Relaxed structures: Fd-3m Fe3O4(111) on P63/mmc AgCoO2(0001)

1 cell of Fe3O4(111) on 4 of AgCoO2(0001), with [1-10] along [1-210]; the film is strained by −3.1% and −3.1% in the plane and +3.5% along its normal. The learned potential PET-MAD placed the film on the substrate, for up to three pairs of terminations. DFT then relaxed up to 6 Å on each side of the interface, with the rest of the substrate held and the rest of the film rigid, and the same atoms of each slab alone.

The interface (16 Ag, 16 Co, 18 Fe and 56 O atoms), relaxed in r2SCAN+rVV10:
106
Lattice="2.8529 4.9414 0 -5.7059 0 0 0 0 53.76" pbc="T T F"
Ag -4.272 0.669 7.008
Ag -1.419 0.669 7.008
O -2.853 1.622 8.692
O 0 1.622 8.692
O -1.426 4.153 8.733
O 1.426 4.153 8.733
Co -1.428 2.477 9.634
Co 1.425 2.477 9.634
Co -2.854 0.002 9.688
Co -0.002 0.002 9.688
O -4.281 0.843 10.612
O -1.428 0.843 10.612
O -2.854 3.282 10.595
O -0.001 3.282 10.595
Ag -4.279 0.824 12.704
Ag -1.427 0.824 12.704
Ag -2.853 3.294 12.704
Ag 0 3.294 12.704
O -4.279 0.824 14.806
O -1.427 0.824 14.806
O -2.853 3.294 14.806
O 0 3.294 14.806
Co -2.853 0 15.765
Co 0 0 15.765
Co -1.426 2.471 15.765
Co 1.427 2.471 15.765
O -2.853 1.647 16.724
O 0 1.647 16.724
O -1.427 4.118 16.724
O 1.426 4.118 16.724
Ag -2.853 1.647 18.825
Ag 0 1.647 18.825
Ag -1.427 4.118 18.825
Ag 1.426 4.118 18.825
O -2.853 1.647 20.927
O 0 1.647 20.927
O -1.427 4.118 20.927
O 1.426 4.118 20.927
Co -2.853 0 21.886
Co 0 0 21.886
Co -1.426 2.471 21.886
Co 1.427 2.471 21.886
O -4.279 0.824 22.845
O -1.427 0.824 22.845
O -2.853 3.294 22.845
O 0 3.294 22.845
Ag -4.279 0.824 24.947
Ag -1.427 0.824 24.947
Ag -2.853 3.294 24.947
Ag 0 3.294 24.947
O -2.856 3.315 27.041
O -0.005 3.318 27.04
O -4.282 0.826 27.056
O -1.437 0.827 27.055
Co -2.853 0.011 28.039
Co -0.012 0.013 28.026
Co -1.43 2.481 27.985
Co 1.422 2.487 27.985
O -0.008 1.679 28.941
O -1.428 4.108 28.946
O -2.865 1.689 28.962
O 1.41 4.109 28.957
Ag 0.698 2.726 30.807
Ag -2.226 3.063 30.76
Fe -0.698 4.107 32.606
Fe -3.493 2.651 33.092
O -3.496 0.87 33.669
O 0.733 3.522 33.835
O -2.064 3.485 33.914
O -0.652 1.055 33.994
Fe -4.923 0.222 34.971
Fe -2.057 0.213 34.985
Fe -0.634 2.645 35.067
O -0.634 4.32 36.176
O -2.029 1.806 36.264
O 0.753 1.792 36.278
O 2.22 4.394 36.272
Fe -3.49 2.684 36.969
Fe -0.642 1.019 37.512
Fe -0.64 4.324 38.054
O -4.972 0.233 38.785
O -2.011 0.233 38.785
O -0.638 2.61 38.785
O -3.492 2.672 38.833
Fe -2.065 1.849 40.006
Fe 0.788 1.849 40.006
Fe 2.214 4.319 40.006
O -0.639 1.025 41.179
O -3.492 1.087 41.226
O -2.119 3.465 41.226
O 0.842 3.465 41.226
Fe -0.638 4.319 41.871
Fe -3.492 2.672 42.493
Fe -0.639 1.025 43.115
O -2.119 1.88 43.761
O 0.842 1.88 43.761
O -0.638 4.319 43.808
O 2.214 4.257 43.761
Fe -3.492 1.025 44.981
Fe -2.065 3.496 44.981
Fe 0.788 3.496 44.981
O -4.864 0.171 46.201
O -2.119 0.171 46.201
O -3.492 2.672 46.154
O -0.639 2.735 46.201
Fe -0.639 1.025 46.847

The strained slab of Fd-3m Fe3O4(111) alone (18 Fe and 24 O atoms), relaxed in r2SCAN+rVV10:
42
Lattice="2.8529 4.9414 0 -5.7059 0 0 0 0 28" pbc="T T F"
Fe -0.775 4.36 7.022
Fe -3.625 2.722 7.541
O -3.61 0.994 8.036
O 0.591 3.596 8.042
O -2.13 3.583 8.051
O -0.758 1.089 8.289
Fe -5.073 0.267 9.321
Fe -2.168 0.268 9.335
Fe -0.768 2.693 9.352
O -0.773 4.368 10.47
O -2.168 1.871 10.556
O 0.618 1.866 10.57
O 2.08 4.441 10.578
Fe -3.626 2.733 11.282
Fe -0.774 1.096 11.819
Fe -0.775 4.383 12.359
O -5.106 0.293 13.091
O -2.145 0.293 13.091
O -3.626 2.732 13.138
O -0.773 2.67 13.091
Fe -2.199 1.909 14.311
Fe 0.654 1.909 14.311
Fe 2.08 4.38 14.311
O -3.626 1.147 15.531
O -0.772 1.085 15.484
O -2.253 3.525 15.531
O 0.708 3.525 15.531
Fe -0.773 4.38 16.177
Fe -3.626 2.732 16.799
Fe -0.772 1.085 17.42
O -2.253 1.94 18.066
O 0.708 1.94 18.066
O 2.08 4.317 18.066
O -0.773 4.38 18.113
Fe -3.625 1.085 19.286
Fe -2.199 3.556 19.286
Fe 0.654 3.556 19.286
O -4.998 0.231 20.506
O -2.253 0.231 20.506
O -3.626 2.732 20.459
O -0.772 2.795 20.506
Fe -0.772 1.085 21.152

The interface (16 Ag, 16 Co, 18 Fe and 56 O atoms), relaxed in r2SCAN+rVV10:
106
Lattice="2.8529 4.9414 0 -5.7059 0 0 0 0 53.76" pbc="T T F"
Ag -4.272 0.669 7.176
Ag -1.419 0.669 7.176
O -2.853 1.622 8.859
O 0 1.622 8.859
O -1.426 4.153 8.901
O 1.426 4.153 8.901
Co -1.428 2.477 9.801
Co 1.425 2.477 9.801
Co -2.854 0.002 9.856
Co -0.002 0.002 9.856
O -4.281 0.843 10.779
O -1.428 0.843 10.779
O -2.854 3.282 10.763
O -0.001 3.282 10.763
Ag -4.279 0.824 12.872
Ag -1.427 0.824 12.872
Ag -2.853 3.294 12.872
Ag 0 3.294 12.872
O -4.279 0.824 14.973
O -1.427 0.824 14.973
O -2.853 3.294 14.973
O 0 3.294 14.973
Co -2.853 0 15.932
Co 0 0 15.932
Co -1.426 2.471 15.932
Co 1.427 2.471 15.932
O -2.853 1.647 16.891
O 0 1.647 16.891
O -1.427 4.118 16.891
O 1.426 4.118 16.891
Ag -2.853 1.647 18.993
Ag 0 1.647 18.993
Ag -1.427 4.118 18.993
Ag 1.426 4.118 18.993
O -2.853 1.647 21.095
O 0 1.647 21.095
O -1.427 4.118 21.095
O 1.426 4.118 21.095
Co -2.853 0 22.053
Co 0 0 22.053
Co -1.426 2.471 22.053
Co 1.427 2.471 22.053
O -4.279 0.824 23.012
O -1.427 0.824 23.012
O -2.853 3.294 23.012
O 0 3.294 23.012
Ag -4.279 0.824 25.114
Ag -1.427 0.824 25.114
Ag -2.853 3.294 25.114
Ag 0 3.294 25.114
O -4.288 0.803 27.216
O -1.42 0.803 27.216
O -2.854 3.293 27.21
O -0.001 3.287 27.215
Co -4.28 2.458 28.156
Co -1.428 2.458 28.156
Co -2.855 4.923 28.199
Co -0.001 4.923 28.179
O -2.854 1.641 29.086
O -0.002 1.648 29.136
O -1.422 4.097 29.14
O 1.419 4.097 29.142
Ag -0.009 3.13 30.848
Ag -2.862 2.371 31.024
Fe -0.013 0.326 32.109
O -2.867 3.571 32.844
O -4.271 1.121 32.864
O -1.458 1.119 32.875
O -0.021 3.59 32.947
Fe -2.865 0.292 33.928
Fe -1.446 2.739 33.978
Fe 1.423 2.738 33.973
O -2.86 1.903 35.163
O -1.375 4.348 35.233
O 1.355 4.341 35.24
O -0.004 1.991 35.26
Fe -0.01 0.265 35.922
Fe -0.008 3.562 36.48
Fe -2.861 1.908 37.03
O -2.86 0.198 37.752
O -0.008 0.261 37.799
O -1.38 2.762 37.752
O 1.365 2.762 37.752
Fe -0.008 1.908 38.973
Fe -1.434 4.378 38.973
Fe 1.419 4.378 38.973
O -0.008 3.555 40.146
O -4.341 1.053 40.193
O -1.38 1.053 40.193
O -2.86 3.617 40.193
Fe -2.86 1.908 40.838
Fe -0.008 0.261 41.46
Fe -0.008 3.555 42.082
O -0.008 1.845 42.728
O -1.488 4.41 42.728
O 1.473 4.41 42.728
O -2.86 1.908 42.775
Fe -4.287 1.084 43.948
Fe -1.434 1.084 43.948
Fe -2.86 3.555 43.948
O -0.008 0.261 45.121
O -2.86 0.323 45.168
O -1.488 2.7 45.168
O 1.473 2.7 45.168
Fe -0.008 3.555 45.813
Fe -2.86 1.908 46.435

The strained slab of Fd-3m Fe3O4(111) alone (18 Fe and 24 O atoms), relaxed in r2SCAN+rVV10:
42
Lattice="2.8529 4.9414 0 -5.7059 0 0 0 0 28" pbc="T T F"
Fe -0.015 0.24 7.094
O -4.244 1.092 7.616
O -1.49 1.095 7.618
O -2.865 3.477 7.619
O -0.019 3.533 7.7
Fe -2.868 0.255 8.635
Fe -1.456 2.702 8.639
Fe 1.425 2.702 8.635
O -2.869 1.888 9.88
O -0.013 1.969 9.982
O -1.37 4.321 9.982
O 1.342 4.319 9.985
Fe -0.014 0.242 10.638
Fe -0.013 3.538 11.189
Fe -2.865 1.89 11.736
O -2.866 0.181 12.469
O -0.013 0.243 12.516
O -1.385 2.745 12.469
O 1.36 2.745 12.469
Fe -0.013 1.89 13.689
Fe -1.439 4.361 13.689
Fe 1.414 4.361 13.689
O -4.346 1.035 14.909
O -1.385 1.035 14.909
O -0.013 3.537 14.862
O -2.865 3.599 14.909
Fe -2.865 1.89 15.555
Fe -0.013 0.243 16.177
Fe -0.013 3.537 16.799
O -0.013 1.828 17.444
O -1.493 4.392 17.444
O 1.468 4.392 17.444
O -2.865 1.89 17.491
Fe -4.292 1.066 18.664
Fe -1.439 1.066 18.664
Fe -2.866 3.537 18.664
O -0.013 0.243 19.837
O -2.865 0.305 19.884
O -1.493 2.682 19.884
O 1.468 2.682 19.884
Fe -0.013 3.537 20.53
Fe -2.865 1.89 21.152
